Relaxed surfaces of GaNi8Co7 (P4/mmm)

Miller indices refer to the conventional cell with roughly a = 7.0 Å, c = 3.5 Å. A slab's termination, or an adsorbate's site, needn't be the most stable one. Unless it was free, the lattice is the bulk crystal's, which may come from another functional.

A (221) slab (42 Co, 6 Ga and 48 Ni atoms, net moment 107.8 μB), relaxed in r2SCAN:
96
Lattice="9.8814 0 0 4.9407 8.6103 0 0 0 24.1708" pbc="T T F"
Ga 4.941 0.052 6.859
Ni 2.468 0.049 7.057
Ni 7.414 0.049 7.057
Co 9.881 0.061 7.102
Ni 3.697 2.226 7.053
Ni 6.185 2.226 7.053
Co 8.655 2.216 7.111
Co 11.108 2.216 7.111
Ni 4.941 4.36 7.065
Co 7.424 4.37 7.103
Ni 9.881 4.376 7.053
Co 12.339 4.37 7.103
Co 6.179 6.521 7.109
Ni 8.636 6.496 7.055
Ni 11.127 6.496 7.055
Co 13.584 6.521 7.109
Co 1.219 0.783 9.025
Ni 3.689 0.764 9.049
Ni 6.192 0.764 9.049
Co 8.662 0.783 9.025
Co 9.881 2.941 9.04
Ni 3.681 5.102 9.042
Ni 6.2 5.102 9.042
Co 8.66 5.09 9.041
Co 11.103 5.09 9.041
Co 7.413 7.242 9.021
Co 12.349 7.242 9.021
Ni 2.458 2.936 9.061
Ga 4.941 2.938 9.063
Ni 7.424 2.936 9.061
Ni 4.941 7.258 9.066
Ni 9.881 7.253 9.061
Co 2.477 1.526 11.08
Ni 4.941 1.519 11.06
Co 7.405 1.526 11.08
Ni 9.881 1.527 11.056
Ni 3.686 3.669 11.097
Ni 6.196 3.669 11.097
Co 8.654 3.689 11.077
Co 11.109 3.689 11.077
Ga 4.941 5.832 11.088
Ni 7.423 5.832 11.073
Co 9.881 5.837 11.091
Ni 12.339 5.832 11.073
Ni 6.206 7.996 11.055
Co 8.662 7.982 11.084
Co 11.101 7.982 11.084
Ni 13.556 7.996 11.055
Ni 2.483 0.101 13.098
Co 4.941 0.096 13.08
Ni 7.399 0.101 13.098
Ga 9.881 0.101 13.083
Co 3.713 2.244 13.094
Co 6.168 2.244 13.094
Ni 8.626 2.264 13.074
Ni 11.136 2.264 13.074
Ni 4.941 4.406 13.115
Co 7.417 4.407 13.091
Ni 9.881 4.415 13.111
Co 12.346 4.407 13.091
Ni 6.206 6.547 13.116
Ni 13.556 6.547 13.116
Co 8.662 6.561 13.087
Co 11.101 6.561 13.087
Ni 1.26 0.832 15.128
Co 3.719 0.843 15.13
Co 6.162 0.843 15.13
Ni 8.622 0.832 15.128
Ni 2.483 2.997 15.11
Co 4.941 2.993 15.131
Ni 7.398 2.997 15.11
Ga 9.881 2.995 15.108
Co 3.721 5.151 15.146
Co 6.16 5.151 15.146
Ni 8.63 5.169 15.121
Ni 11.133 5.169 15.121
Ni 4.941 7.286 15.105
Co 7.413 7.301 15.149
Ni 9.881 7.291 15.11
Co 12.349 7.301 15.149
Co 2.483 1.563 17.068
Ni 4.941 1.557 17.118
Co 7.399 1.563 17.068
Ni 9.881 1.573 17.106
Co 3.714 3.717 17.06
Co 6.167 3.717 17.06
Ni 8.637 3.707 17.118
Ni 11.125 3.707 17.118
Co 4.941 5.873 17.069
Ni 7.409 5.884 17.114
Ni 12.354 5.884 17.114
Co 6.179 8.022 17.061
Ni 8.636 8.047 17.116
Ni 11.127 8.047 17.116
Co 13.584 8.022 17.061
Ga 9.881 5.881 17.312

A (100) slab (14 Co, 2 Ga and 16 Ni atoms, net moment 36.7 μB), relaxed in r2SCAN with the first 16 atoms held:
32
Lattice="3.5259 0 0 0 6.9872 0 0 0 26.2427" pbc="T T F"
Co 0 0 10.504
Co 1.763 1.762 10.504
Co 0 3.494 10.504
Co 1.763 5.225 10.504
Ni 1.763 0 12.22
Ni 0 1.752 12.245
Co 1.763 3.494 12.235
Ni 0 5.235 12.245
Ga 0 0 13.997
Ni 1.763 1.777 13.997
Co 0 3.494 13.997
Ni 1.763 5.21 13.997
Ni 0 1.752 15.749
Ni 0 5.235 15.749
Ni 1.763 0 15.774
Co 1.763 3.494 15.76
Ga 0 0 6.919
Ni 1.763 1.747 7.064
Co 0 3.494 7.061
Ni 1.763 5.24 7.064
Ni 1.763 0 8.775
Ni 0 1.736 8.755
Co 1.763 3.494 8.767
Ni 0 5.251 8.755
Co 0 0 17.517
Co 1.763 1.757 17.506
Co 0 3.494 17.495
Co 1.763 5.23 17.506
Ni 1.763 0 19.159
Ni 0 1.734 19.172
Co 1.763 3.494 19.184
Ni 0 5.253 19.172

A (110) slab (21 Co, 3 Ga and 24 Ni atoms, net moment 54.6 μB), relaxed in r2SCAN with the first 16 atoms held:
48
Lattice="3.5259 0 0 0 9.8814 0 0 0 27.618" pbc="T T F"
Co 0 0 11.951
Ni 0 2.463 11.951
Ga 0 4.941 11.951
Ni 0 7.418 11.951
Co 1.763 1.224 13.175
Ni 1.763 3.684 13.207
Ni 1.763 6.197 13.207
Co 1.763 8.657 13.175
Ni 0 0 14.414
Co 0 2.47 14.421
Ni 0 4.941 14.428
Co 0 7.411 14.421
Ni 1.763 1.256 15.635
Ni 1.763 8.625 15.635
Co 1.763 3.717 15.667
Co 1.763 6.165 15.667
Ga 0 0 6.998
Ni 0 2.488 7.084
Ni 0 7.393 7.084
Co 0 4.941 7.162
Ni 1.763 1.241 8.211
Co 1.763 3.711 8.202
Co 1.763 6.17 8.202
Ni 1.763 8.64 8.211
Ni 0 0 9.488
Co 0 2.448 9.485
Ni 0 4.941 9.495
Co 0 7.433 9.485
Co 1.763 1.228 10.708
Ni 1.763 3.68 10.691
Ni 1.763 6.201 10.691
Co 1.763 8.653 10.708
Ga 0 0 16.912
Ni 0 2.484 16.891
Co 0 4.941 16.894
Ni 0 7.397 16.891
Ni 1.763 1.27 18.133
Co 1.763 3.732 18.108
Co 1.763 6.149 18.108
Ni 1.763 8.611 18.133
Ni 0 0 19.436
Co 0 2.48 19.41
Ni 0 4.941 19.393
Co 0 7.402 19.41
Co 1.763 1.262 20.465
Ni 1.763 3.704 20.491
Ni 1.763 6.177 20.491
Co 1.763 8.619 20.465

A (211) slab (35 Co, 5 Ga and 40 Ni atoms, net moment 90.6 μB), relaxed in r2SCAN with the first 32 atoms held:
80
Lattice="7.8264 0 0 -3.1769 9.4051 0 0 0 25.1403" pbc="T T F"
Co 2.282 2.141 10.514
Ni 1.497 4.492 10.521
Ni 0.68 6.839 10.509
Ni -0.091 9.201 10.515
Co 0.736 0.333 11.094
Co -0.058 2.672 11.104
Co -0.852 5.012 11.115
Co -1.646 7.375 11.104
Ni 6.213 0.853 11.687
Co 5.429 3.204 11.694
Ni 4.625 5.548 11.694
Ni 3.853 7.911 11.699
Ni 3.855 1.397 12.253
Co 3.061 3.726 12.273
Ni 2.267 6.055 12.294
Ga 1.473 8.428 12.273
Ni -0.908 8.946 12.848
Ni 1.497 1.903 12.853
Co 0.693 4.248 12.853
Ni -0.091 6.599 12.86
Co 7.768 0.077 13.443
Co 6.974 2.44 13.432
Co 6.18 4.779 13.443
Co 5.386 7.119 13.453
Ni 5.442 0.613 14.037
Ni 4.625 2.96 14.026
Co 3.84 5.311 14.033
Ni 3.036 7.655 14.032
Ga 3.061 1.13 14.612
Ni 2.267 3.504 14.592
Co 1.473 5.833 14.612
Ni 0.678 8.162 14.632
Ni -0.078 1.355 7.118
Ni -0.843 3.701 7.141
Ni -1.634 6.032 7.138
Co -2.467 8.402 7.179
Ga 4.574 4.202 7.435
Ni 5.454 1.859 7.635
Ni 3.849 6.587 7.634
Co 3.068 8.951 7.674
Co 3.894 0.064 8.237
Ni 3.091 2.39 8.204
Ni 2.259 4.742 8.186
Ni 1.496 7.09 8.184
Co 1.554 0.578 8.748
Co -0.823 7.653 8.743
Co 0.747 2.899 8.775
Co -0.038 5.269 8.768
Co 7.019 1.106 9.358
Ni 6.207 3.452 9.376
Ni 5.456 5.801 9.363
Ni 4.631 8.163 9.383
Co 4.633 1.614 9.917
Ni 3.858 3.95 9.926
Ga 3.058 6.316 9.94
Ni 2.265 8.688 9.91
Ni 0.692 1.664 15.194
Ni -0.066 4.012 15.188
Co -0.87 6.363 15.212
Ni -1.679 8.705 15.194
Co 6.178 2.198 15.788
Co 5.391 4.542 15.772
Co 4.583 6.872 15.78
Co 3.784 9.232 15.783
Ni 4.584 0.351 16.41
Ni 3.79 2.702 16.413
Ni 2.995 5.031 16.379
Co 2.218 7.4 16.392
Ni 0.684 5.616 16.938
Co -0.133 7.916 16.909
Ni 2.263 0.856 16.957
Ga 1.501 3.249 17.131
Co -2.483 8.439 17.439
Ni -0.085 1.408 17.488
Ni -0.88 3.779 17.503
Ni -1.644 6.108 17.496
Co 4.656 4.306 17.946
Co 5.451 1.946 17.967
Co 3.854 6.631 17.966
Co 3.059 8.983 17.954
